Relaxed structures from a DFT study of these cases:
- an O vacancy with added NH near the interface of amorphous Al2O3 on amorphous In3GaZn2O8
- an O vacancy near the interface of amorphous Al2O3 on amorphous In3GaZn2O8

They can include metastable forms and reference structures, such as a clean host or a free molecule. Learned potentials proposed many of the starting structures, and made any amorphous part.

A periodic cell (Al52Ga10HIn30NO157Zn20, charge +1, net moment 1 μB), relaxed in r2SCAN:
271
Lattice="11 0 0 0 11 0 0 0 26.1985" pbc="T T T"
O 0.363 10.132 0.202
In 8.294 3.505 0.322
O 7.522 9.457 0.264
In 2.53 3.763 0.609
O 5.563 7.12 0.616
Zn 6.884 0.211 0.833
Zn 3.558 0.378 0.773
O 9.253 5.187 0.992
Ga 5.732 5.233 1.058
In 3.487 7.456 1.099
In 9.386 9.148 1.123
O 5.958 3.182 1.163
O 1.339 7.773 1.184
O 3.85 5.214 1.421
In 0.106 6.065 1.433
Zn 0.036 2.491 1.582
O 9.17 2.265 1.716
O 3.279 9.706 1.732
O 3.295 2.07 1.916
Zn 1.338 9.75 1.952
O 1.032 4.022 2.28
O 9.426 7.509 2.442
O 5.841 0.122 2.472
O 0.854 0.841 2.549
O 8.845 10.557 2.595
Zn 8.459 5.727 2.681
In 5.323 2.14 2.82
O 6.529 5.623 2.772
O 3.962 7.282 3.163
Zn 4.11 5.199 3.407
Ga 10.335 0.15 3.494
Ga 2.334 1.567 3.455
Zn 8.863 2.766 3.529
O 0.573 6.551 3.645
O 0.235 9.482 3.632
In 4.305 9.496 3.55
O 7.159 1.995 3.959
O 9.441 4.539 4.026
Ga 10.185 7.765 4.141
O 4.698 3.551 4.244
O 6.159 8.945 4.228
In 7.272 10.719 4.168
O 3.555 0.412 4.28
In 0.643 4.469 4.329
Zn 2.332 7.153 4.28
O 10.03 1.532 4.624
In 6.413 6.904 4.563
O 2.653 5.321 4.834
O 1.769 2.602 4.873
O 8.534 7.156 5.056
O 2.985 8.742 5.214
Zn 1.204 9.498 5.346
O 8.831 10.176 5.609
In 6.349 2.897 5.656
O 6.851 5.008 5.7
O 10.852 8.139 5.921
Zn 4.323 0.519 6.05
O 6.368 0.518 6.013
In 3.196 3.866 6.118
In 8.959 5.056 6.061
O 0.102 4.848 6.349
O 5.211 6.993 6.313
In 9.138 1.062 6.481
Zn 1.212 1.564 6.47
O 4.554 2.383 6.642
O 8.181 2.992 6.789
O 1.326 10.651 6.837
In 8.863 8.441 6.87
Zn 0.41 6.6 7.061
In 3.908 8.314 7.127
Zn 5.878 5.51 7.326
O 10.681 1.781 7.574
O 2.143 2.859 7.681
O 9.386 6.484 7.676
O 4.312 10.355 7.651
O 1.811 7.805 7.87
In 6.435 10.798 8.033
O 4.198 4.736 8.089
O 7.194 8.792 8.09
Ga 0.952 9.514 8.196
O 8.352 0.6 8.418
In 4 2.595 8.709
O 10.2 9.244 8.826
O 5.949 1.763 8.945
In 7.8 2.813 8.884
O 6.87 4.854 8.935
In 0.396 3.049 8.972
Zn 8.661 5.661 9.256
O 4.375 8.098 9.28
O 9.53 3.923 9.696
Zn 2.361 7.577 9.796
O 1.812 9.736 9.835
In 3.941 10.181 9.895
In 4.885 5.227 10.03
In 6.572 8.239 10.016
O 3.228 1.168 10.064
In 9.299 0.117 10.183
O 1.826 3.675 10.337
Ga 10.188 8.105 10.343
O 6.052 10.293 10.253
O 10.822 1.481 10.478
O 8.539 7.241 10.453
O 0.584 6.96 10.553
Zn 1.436 0.473 10.684
O 4.649 3.301 10.778
Zn 6.023 1.634 10.927
O 8.019 1.761 10.888
O 3.242 6.315 11.038
O 6.039 6.495 11.195
Ga 3.004 2.675 11.535
In 1.46 5.297 11.604
O 9.912 9.538 11.572
In 9.449 3.018 11.772
O 3.71 9.516 12.02
Zn 7.896 6.37 12.145
In 4.494 7.471 12.334
O 2.058 1.267 12.365
O 10.866 4.364 12.561
O 7.984 4.488 12.576
O 6.256 8.6 12.64
O 5.329 1.239 12.668
O 2.762 4.044 12.805
H 5.398 4.09 12.83
Zn 5.501 10.364 12.773
O 9.975 1.532 13.342
Ga 9.938 8.895 13.335
O 8.682 7.526 13.538
In 2.416 9.409 13.635
Ga 0.803 1.374 13.664
O 0.618 8.181 13.728
N 5.289 3.972 13.841
O 3.367 7.487 14.027
Ga 5.814 2.14 14.178
Al 0.119 4.254 14.288
Al 7.902 4.26 14.302
Zn 3.487 4.613 14.412
O 7.596 2.545 14.594
In 7.125 8.548 14.563
O 6.346 10.484 14.65
O 1.202 10.833 14.569
O 0.907 2.792 14.803
O 1.293 5.447 14.777
O 9.386 9.904 14.825
O 9.534 4.635 15.005
Al 0.809 7.102 15.13
In 9.073 1.099 15.23
O 7.25 5.611 15.328
O 3.108 9.443 15.673
O 5.177 1.616 15.881
O 3.961 5.806 15.933
O 10.222 7.266 15.921
Al 3.649 7.685 15.901
O 5.615 7.667 15.892
Al 8.917 6.058 16.019
Al 6.082 0.097 16.259
O 2.909 3.557 16.307
Al 9.741 8.967 16.342
Al 1.806 10.496 16.274
Al 5.706 5.832 16.355
O 1.935 7.132 16.452
Al 1.173 2.627 16.598
Al 2.191 5.263 16.619
O 8.064 8.361 16.609
O 10.305 2.06 16.722
O 7.773 0.396 16.786
O 2.023 1.116 16.871
Al 4.435 2.881 16.954
O 0.261 9.723 16.955
O 0.52 4.293 17.13
O 5.684 4.158 17.151
O 5.476 9.861 17.359
Al 9.728 3.57 17.49
O 8.824 5.141 17.523
Al 6.478 8.258 17.474
O 7.976 2.871 17.876
O 6.565 6.385 17.939
O 3.94 7.782 17.89
Al 7.196 4.449 18.104
O 2.57 10.233 18.209
Al 7.87 1.207 18.364
O 4.157 2.01 18.44
O 2.469 5.324 18.392
Al 4.097 9.438 18.373
Al 2.489 1.104 18.722
Al 0.808 9.609 18.693
O 1.365 2.56 18.769
Al 2.69 6.982 18.875
Al 1.073 4.386 19.083
O 6.425 0.586 19.187
O 1.301 7.999 19.195
O 6.782 8.552 19.225
O 10.119 3.478 19.274
O 10.118 9.09 19.284
O 9.29 0.861 19.375
O 10.982 5.74 19.505
O 0.771 0.209 19.568
Al 10.839 1.843 19.564
Al 7.167 6.818 19.677
O 7.441 4.758 19.865
Al 10.63 7.439 19.938
Al 5.023 1.543 19.955
Al 9.375 5.049 20.031
O 8.872 6.824 20.048
O 4.505 9.393 20.156
Al 6.348 9.99 20.319
Al 9.442 10.34 20.289
O 3.318 0.88 20.403
O 3.411 6.793 20.492
O 5.858 2.853 20.932
O 1.834 4.292 20.855
O 5.894 6.415 20.865
O 7.938 10.2 21.101
O 0.412 1.912 21.286
Al 6.07 4.665 21.303
Al 4.778 7.777 21.279
O 5.526 0.38 21.418
Al 0.919 0.2 21.491
Al 3.754 10.488 21.513
Al 2.917 5.507 21.581
O 2.041 9.834 21.563
O 9.727 4.69 21.738
O 0.098 7.446 21.654
O 10.38 10.409 21.759
O 6.131 8.784 21.96
Al 1.371 3.104 22.079
O 4.327 4.587 22.179
Al 6.403 1.722 22.263
Al 1.669 8.16 22.397
Al 0.112 5.776 22.567
O 3.601 8.279 22.579
O 8.098 2.162 22.686
Al 7.533 9.507 22.674
O 7.123 4.793 22.813
O 1.895 6.321 22.756
Al 8.685 3.892 22.919
O 2.762 2.408 22.974
O 0.669 4.077 23.305
O 3.933 10.902 23.333
O 0.982 0.433 23.452
Al 4.109 3.426 23.51
O 8.967 8.863 23.489
Al 10.434 9.982 23.457
O 7.009 10.99 23.643
O 5.549 2.389 23.682
Al 2.616 0.889 23.898
O 0.73 8.805 23.881
O 10.101 5.958 24.001
O 4.987 6.402 24.074
Al 8.337 1.239 24.236
Al 6.534 5.721 24.235
Al 4.105 7.861 24.205
Al 5.356 10.748 24.385
Al 9.273 7.378 24.493
O 9.778 0.29 24.575
O 9.266 3.49 24.558
O 7.556 7.067 24.839
O 5.353 9.043 24.821
Al 10.964 4.085 24.908
O 3.982 3.403 25.289
Al 0.466 0.706 25.361
O 2.791 8.037 25.353
O 2.293 0.764 25.581
Al 5.652 2.591 25.603
O 6.56 4.56 25.572
O 7.417 1.755 25.659
Al 1 8.448 25.652
O 5.146 0.748 25.839
O 0.344 2.454 25.814
Al 6.533 8.168 25.826
O 10.229 7.851 25.886
O 1.033 5.034 25.978

A periodic cell (Al52Ga10HIn30NO157Zn20, charge +1, net moment 1 μB), relaxed in r2SCAN:
271
Lattice="11 0 0 0 11 0 0 0 26.1985" pbc="T T T"
O 0.331 10.062 0.211
O 7.534 9.47 0.251
In 8.242 3.513 0.393
In 2.545 3.732 0.644
O 5.542 7.152 0.636
Zn 6.935 0.236 0.811
Zn 3.601 0.323 0.772
O 9.219 5.174 1.023
Ga 5.725 5.26 1.051
In 3.464 7.44 1.103
In 9.394 9.11 1.075
O 5.967 3.187 1.16
O 1.314 7.725 1.171
O 3.845 5.205 1.418
In 0.083 6.023 1.422
Zn 0.043 2.413 1.627
O 9.176 2.23 1.705
O 3.271 9.661 1.736
O 3.292 2.025 1.912
Zn 1.335 9.711 1.954
O 1.037 3.96 2.286
O 5.843 0.101 2.431
O 9.433 7.49 2.405
O 0.856 0.773 2.559
O 8.846 10.521 2.563
Zn 8.447 5.728 2.719
In 5.322 2.113 2.795
O 6.514 5.613 2.767
O 3.944 7.245 3.169
Zn 4.106 5.172 3.409
Ga 10.315 0.086 3.508
Ga 2.33 1.524 3.455
Zn 8.866 2.737 3.518
O 0.555 6.494 3.622
O 0.232 9.428 3.627
In 4.286 9.448 3.556
O 7.159 1.971 3.926
O 9.436 4.505 4.027
Ga 10.187 7.728 4.105
In 7.261 10.689 4.122
O 4.689 3.514 4.225
O 6.144 8.916 4.228
O 3.543 0.361 4.266
In 0.632 4.419 4.332
Zn 2.303 7.106 4.266
O 10.053 1.517 4.591
In 6.384 6.873 4.564
O 2.633 5.277 4.822
O 1.772 2.556 4.878
O 8.525 7.113 4.998
O 2.938 8.7 5.2
Zn 1.171 9.469 5.356
O 8.863 10.164 5.528
In 6.33 2.863 5.621
O 6.839 4.978 5.683
O 10.836 8.082 5.894
Zn 4.306 0.482 6.028
O 6.348 0.488 5.959
In 3.185 3.84 6.123
In 8.943 5.007 6.063
O 5.144 6.909 6.279
In 9.151 1.047 6.435
O 0.089 4.802 6.356
Zn 1.202 1.537 6.486
O 4.543 2.343 6.624
O 8.156 2.952 6.746
In 8.862 8.403 6.785
O 1.274 10.618 6.848
Zn 0.368 6.555 7.069
In 3.856 8.25 7.088
Zn 5.869 5.462 7.319
O 10.659 1.806 7.556
O 4.295 10.29 7.605
O 2.136 2.829 7.689
O 9.345 6.446 7.664
O 1.753 7.76 7.873
O 7.138 8.741 7.887
O 4.162 4.689 8.043
In 6.408 10.757 7.966
Ga 0.935 9.479 8.213
O 8.323 0.547 8.328
In 3.999 2.531 8.69
In 7.777 2.773 8.84
O 10.169 9.21 8.814
O 5.944 1.696 8.935
O 6.835 4.811 8.922
In 0.402 3.083 8.956
O 4.33 8.001 9.192
Zn 8.646 5.596 9.274
O 9.486 3.84 9.64
In 6.494 8.097 9.747
Zn 2.233 7.525 9.811
O 1.803 9.668 9.853
In 3.947 10.099 9.864
In 9.294 0.001 10.043
O 3.253 1.074 9.983
In 4.699 5.234 9.992
O 6.073 10.135 10.178
O 10.827 1.372 10.376
O 1.77 3.76 10.379
O 8.451 7.244 10.377
Ga 10.12 8.069 10.352
O 0.479 6.909 10.593
Zn 1.494 0.472 10.655
O 4.617 3.281 10.735
O 7.995 1.654 10.832
Zn 5.971 1.577 10.896
O 3.141 6.334 11.052
O 5.943 6.489 11.079
O 9.842 9.535 11.525
Ga 2.968 2.814 11.55
In 9.564 2.659 11.677
In 1.359 5.347 11.831
O 3.803 9.511 12.014
H 6.972 4.506 12.075
Zn 7.724 6.79 12.184
O 2.1 1.341 12.303
In 4.468 7.436 12.312
O 10.701 4.109 12.415
O 7.779 4.755 12.546
O 5.423 1.147 12.653
O 2.821 4.127 12.843
O 6.303 8.406 12.755
Zn 5.619 10.253 12.752
O 10.095 1.313 13.302
Ga 9.965 9.055 13.329
O 8.777 7.636 13.565
Ga 0.905 1.434 13.657
O 0.659 8.436 13.736
In 2.524 9.479 13.671
O 0.874 5.707 13.994
O 3.406 7.532 14.027
Al 10.926 4.266 14.134
Ga 5.918 2.039 14.163
N 5.638 3.934 14.17
Al 7.592 4.275 14.311
O 7.742 2.462 14.439
Zn 3.795 4.467 14.384
O 1.407 10.969 14.606
O 0.896 2.923 14.726
In 7.168 8.508 14.67
O 6.364 10.441 14.662
O 9.38 4.596 14.911
Al 0.752 7.13 14.942
O 9.436 9.963 14.876
In 9.146 1.097 15.223
O 7.273 5.769 15.36
O 3.102 9.4 15.747
O 5.249 1.577 15.896
O 4.028 5.796 15.946
O 10.224 7.287 15.882
Al 3.637 7.648 15.888
Al 8.971 6.024 15.957
O 5.615 7.706 15.977
O 1.907 6.913 16.224
Al 6.137 0.067 16.281
O 2.991 3.55 16.267
Al 1.863 10.541 16.316
Al 5.753 5.883 16.395
Al 9.786 8.985 16.36
Al 1.209 2.678 16.497
O 10.374 2.1 16.68
Al 2.358 5.224 16.711
O 8.094 8.469 16.676
O 7.813 0.421 16.788
O 2.048 1.184 16.892
Al 4.528 2.871 16.931
O 0.625 4.341 17.035
O 0.309 9.75 16.96
O 5.756 4.175 17.142
O 5.498 9.867 17.407
Al 9.768 3.583 17.456
O 8.88 5.159 17.495
Al 6.527 8.289 17.524
O 8.031 2.897 17.857
O 3.843 7.777 17.888
O 6.601 6.406 17.981
Al 7.253 4.477 18.107
O 2.591 10.295 18.218
Al 7.899 1.236 18.357
O 4.206 2.067 18.446
Al 4.084 9.432 18.362
O 2.53 5.328 18.464
Al 2.535 1.176 18.726
Al 0.831 9.65 18.701
O 1.413 2.608 18.831
Al 2.698 6.988 18.973
Al 1.099 4.402 19.12
O 6.455 0.625 19.179
O 10.182 3.515 19.223
O 1.319 8.03 19.186
O 6.798 8.561 19.272
O 10.136 9.119 19.276
O 9.319 0.901 19.369
O 0.014 5.78 19.456
O 0.782 0.236 19.583
Al 10.875 1.873 19.572
Al 7.19 6.827 19.714
O 7.484 4.779 19.868
Al 10.646 7.467 19.925
Al 5.067 1.586 19.969
Al 9.413 5.069 19.993
O 8.903 6.841 20.054
O 4.508 9.402 20.154
Al 6.355 10.027 20.31
Al 9.457 10.374 20.277
O 3.346 0.929 20.4
O 3.41 6.809 20.57
O 1.813 4.345 20.922
O 5.906 6.426 20.891
O 5.896 2.876 20.967
O 7.949 10.238 21.084
O 0.412 1.928 21.305
Al 6.105 4.672 21.335
Al 4.799 7.803 21.315
O 5.549 0.409 21.399
Al 0.926 0.214 21.496
Al 3.773 10.532 21.49
O 0.13 7.453 21.639
O 2.062 9.859 21.561
O 9.816 4.657 21.66
Al 2.92 5.529 21.669
O 10.387 10.418 21.754
O 6.136 8.826 21.985
Al 1.351 3.121 22.109
O 4.337 4.597 22.219
Al 6.479 1.72 22.304
Al 1.679 8.18 22.406
Al 0.089 5.779 22.555
O 3.595 8.289 22.602
O 8.144 2.295 22.697
Al 7.532 9.591 22.672
O 7.157 4.865 22.838
O 1.863 6.329 22.831
O 2.741 2.423 23.011
Al 8.788 4.089 22.99
O 3.959 10.931 23.305
O 0.625 4.069 23.355
Al 10.414 9.998 23.45
O 0.99 0.434 23.451
Al 4.114 3.416 23.524
O 8.945 8.9 23.488
O 7.014 0.093 23.591
O 5.562 2.406 23.694
O 9.798 5.894 23.799
Al 2.628 0.872 23.896
O 0.715 8.819 23.875
O 4.961 6.43 24.1
Al 6.511 5.759 24.247
Al 4.1 7.901 24.226
Al 8.49 1.472 24.262
Al 9.204 7.38 24.439
Al 5.386 10.795 24.359
O 9.801 0.317 24.584
O 9.313 3.36 24.611
O 5.341 9.092 24.833
O 7.51 7.11 24.859
Al 0.038 3.857 24.978
O 3.975 3.385 25.306
Al 0.504 0.607 25.37
O 2.774 8.037 25.359
O 2.323 0.618 25.572
Al 5.655 2.584 25.6
O 6.557 4.595 25.581
Al 0.984 8.403 25.634
O 7.427 1.781 25.664
O 5.161 0.761 25.836
O 10.229 7.765 25.815
Al 6.505 8.207 25.842
O 0.439 2.335 25.868
O 0.991 4.956 25.984

A periodic cell (Al52Ga10HIn30NO157Zn20, charge +2), relaxed in r2SCAN:
271
Lattice="11 0 0 0 11 0 0 0 26.1985" pbc="T T T"
O 0.331 10.064 0.214
O 7.533 9.469 0.257
In 8.245 3.512 0.382
In 2.55 3.74 0.645
O 5.547 7.151 0.641
Zn 6.914 0.227 0.806
Zn 3.594 0.329 0.769
O 9.221 5.167 1.037
Ga 5.729 5.26 1.052
In 3.47 7.444 1.103
In 9.395 9.117 1.076
O 5.971 3.19 1.162
O 1.321 7.728 1.174
O 3.85 5.21 1.423
In 0.083 6.033 1.418
Zn 0.056 2.419 1.622
O 9.188 2.248 1.715
O 3.274 9.666 1.736
O 3.3 2.03 1.916
Zn 1.338 9.709 1.953
O 1.044 3.963 2.292
O 5.843 0.101 2.444
O 9.431 7.496 2.408
O 0.862 0.782 2.559
O 8.853 10.536 2.565
Zn 8.446 5.733 2.724
In 5.328 2.119 2.796
O 6.513 5.614 2.777
O 3.952 7.256 3.174
Zn 4.116 5.179 3.408
Ga 10.327 0.096 3.504
Ga 2.337 1.529 3.455
Zn 8.876 2.741 3.528
O 0.558 6.504 3.625
O 0.236 9.435 3.629
In 4.293 9.458 3.552
O 7.169 1.974 3.929
O 9.439 4.509 4.033
Ga 10.189 7.736 4.106
In 7.265 10.692 4.121
O 4.696 3.518 4.234
O 3.539 0.362 4.274
In 0.638 4.433 4.331
Zn 2.309 7.117 4.262
O 6.142 8.924 4.252
O 10.069 1.517 4.604
In 6.386 6.878 4.564
O 2.64 5.287 4.821
O 1.783 2.561 4.886
O 8.526 7.114 5.004
O 2.943 8.707 5.21
Zn 1.177 9.476 5.355
O 8.856 10.164 5.537
In 6.339 2.862 5.625
O 6.842 4.979 5.698
O 10.837 8.094 5.899
Zn 4.312 0.483 6.026
O 6.353 0.499 5.964
In 3.2 3.845 6.108
In 8.95 5.015 6.064
O 5.15 6.91 6.29
In 9.154 1.042 6.436
O 0.097 4.809 6.357
Zn 1.197 1.561 6.479
O 4.542 2.346 6.628
O 8.172 2.952 6.748
In 8.86 8.403 6.79
O 1.241 10.642 6.842
Zn 0.376 6.564 7.064
In 3.861 8.258 7.094
Zn 5.869 5.464 7.324
O 10.668 1.828 7.556
O 4.293 10.304 7.616
O 2.132 2.844 7.696
O 9.35 6.451 7.666
O 1.758 7.774 7.874
O 7.141 8.749 7.903
O 4.165 4.693 8.048
In 6.415 10.762 7.965
Ga 0.93 9.486 8.207
O 8.336 0.556 8.333
In 4.012 2.535 8.687
In 7.783 2.775 8.838
O 10.17 9.214 8.819
O 5.951 1.695 8.927
O 6.838 4.812 8.92
In 0.411 3.096 8.979
O 4.33 8.012 9.203
Zn 8.648 5.604 9.269
O 9.492 3.847 9.638
Zn 2.24 7.531 9.811
In 6.496 8.113 9.764
O 1.807 9.687 9.843
In 3.945 10.116 9.866
O 3.252 1.107 10.014
In 4.708 5.235 10.002
In 9.295 10.999 10.053
O 6.07 10.154 10.192
O 10.825 1.381 10.376
O 1.801 3.75 10.398
O 8.455 7.244 10.38
Ga 10.129 8.065 10.352
O 0.492 6.907 10.594
Zn 1.482 0.464 10.668
O 4.649 3.28 10.729
O 7.998 1.66 10.834
Zn 5.987 1.573 10.891
O 3.148 6.332 11.056
O 5.946 6.495 11.088
Ga 3.007 2.758 11.536
O 9.845 9.533 11.527
In 9.563 2.675 11.674
In 1.388 5.342 11.838
O 3.793 9.517 12.01
H 6.955 4.474 12.059
Zn 7.722 6.775 12.18
O 2.088 1.326 12.316
In 4.466 7.444 12.317
O 10.722 4.113 12.405
O 7.76 4.729 12.532
O 5.391 1.149 12.641
Zn 5.608 10.256 12.737
O 2.893 4.095 12.838
O 6.298 8.424 12.75
O 10.07 1.338 13.312
Ga 9.96 9.04 13.327
O 8.763 7.625 13.56
Ga 0.887 1.428 13.665
O 0.655 8.421 13.718
In 2.511 9.484 13.667
O 0.911 5.688 13.994
O 3.393 7.535 14.022
Al 10.929 4.264 14.13
Ga 5.905 1.994 14.168
N 5.618 3.889 14.224
Al 7.588 4.272 14.299
Zn 3.793 4.41 14.426
O 7.716 2.462 14.457
O 1.374 10.957 14.608
O 0.903 2.924 14.72
In 7.165 8.527 14.664
O 6.367 10.471 14.651
O 9.372 4.603 14.876
Al 0.759 7.122 14.93
O 9.425 9.954 14.869
In 9.136 1.087 15.233
O 7.258 5.762 15.336
O 3.1 9.407 15.737
O 5.229 1.56 15.903
O 4.019 5.799 15.938
Al 8.96 6.027 15.932
O 10.224 7.28 15.86
Al 3.631 7.652 15.884
O 5.613 7.707 15.964
O 1.901 6.921 16.224
Al 6.131 0.061 16.288
O 2.988 3.554 16.254
Al 1.857 10.539 16.316
Al 5.745 5.883 16.381
Al 9.787 8.973 16.355
Al 1.199 2.676 16.497
O 10.367 2.105 16.67
Al 2.345 5.231 16.709
O 8.093 8.455 16.666
O 7.809 0.416 16.791
O 2.046 1.185 16.884
Al 4.522 2.866 16.929
O 0.621 4.344 17.024
O 0.304 9.745 16.957
O 5.753 4.171 17.125
O 5.497 9.857 17.403
Al 9.763 3.584 17.456
O 8.873 5.156 17.467
Al 6.524 8.281 17.52
O 8.025 2.895 17.855
O 3.84 7.777 17.881
O 6.595 6.398 17.971
Al 7.253 4.48 18.098
O 2.588 10.293 18.211
Al 7.893 1.236 18.361
O 4.198 2.074 18.446
Al 4.082 9.431 18.362
O 2.525 5.327 18.46
Al 2.529 1.173 18.724
Al 0.828 9.648 18.699
O 1.404 2.607 18.819
Al 2.697 6.988 18.969
Al 1.1 4.398 19.124
O 6.446 0.622 19.174
O 10.176 3.515 19.222
O 1.315 8.026 19.184
O 6.797 8.555 19.267
O 10.133 9.117 19.273
O 9.316 0.9 19.368
O 0.013 5.775 19.466
O 0.782 0.236 19.578
Al 10.87 1.871 19.572
Al 7.188 6.822 19.712
O 7.485 4.781 19.86
Al 10.643 7.466 19.918
Al 5.061 1.586 19.967
Al 9.408 5.063 20.005
O 8.903 6.838 20.053
O 4.506 9.4 20.152
Al 6.352 10.022 20.31
Al 9.453 10.371 20.276
O 3.343 0.927 20.396
O 3.41 6.807 20.564
O 1.814 4.337 20.917
O 5.905 6.422 20.89
O 5.894 2.877 20.963
O 7.946 10.236 21.083
O 0.411 1.926 21.302
Al 6.099 4.671 21.336
Al 4.798 7.8 21.314
O 5.547 0.408 21.399
Al 0.924 0.212 21.494
Al 3.774 10.533 21.488
O 0.13 7.448 21.636
O 2.063 9.857 21.559
O 9.81 4.65 21.67
Al 2.921 5.523 21.658
O 10.388 10.41 21.75
O 6.133 8.825 21.983
Al 1.353 3.115 22.11
O 4.333 4.595 22.219
Al 6.472 1.722 22.299
Al 1.684 8.188 22.409
Al 0.083 5.767 22.563
O 3.593 8.281 22.602
O 8.139 2.284 22.698
Al 7.532 9.584 22.671
O 7.154 4.859 22.837
O 1.855 6.329 22.813
O 2.742 2.418 23.011
Al 8.776 4.066 22.989
O 3.958 10.926 23.306
O 0.986 0.43 23.448
O 0.632 4.069 23.355
Al 10.415 9.997 23.448
Al 4.112 3.414 23.526
O 8.947 8.897 23.486
O 7.017 0.087 23.598
O 5.561 2.403 23.695
O 9.809 5.899 23.81
Al 2.625 0.867 23.895
O 0.714 8.814 23.873
O 4.963 6.426 24.103
Al 6.515 5.758 24.246
Al 4.104 7.898 24.227
Al 8.47 1.442 24.259
Al 9.207 7.382 24.444
Al 5.384 10.792 24.36
O 9.797 0.31 24.585
O 9.311 3.363 24.611
O 5.343 9.09 24.834
O 7.513 7.108 24.861
Al 0.035 3.858 24.976
O 3.977 3.386 25.308
Al 0.499 0.608 25.369
O 2.775 8.033 25.358
O 2.319 0.62 25.57
Al 5.655 2.585 25.601
O 6.56 4.593 25.582
Al 0.986 8.404 25.635
O 7.427 1.776 25.67
O 5.16 0.759 25.839
O 10.231 7.764 25.823
Al 6.508 8.204 25.843
O 0.432 2.335 25.867
O 0.989 4.954 25.988
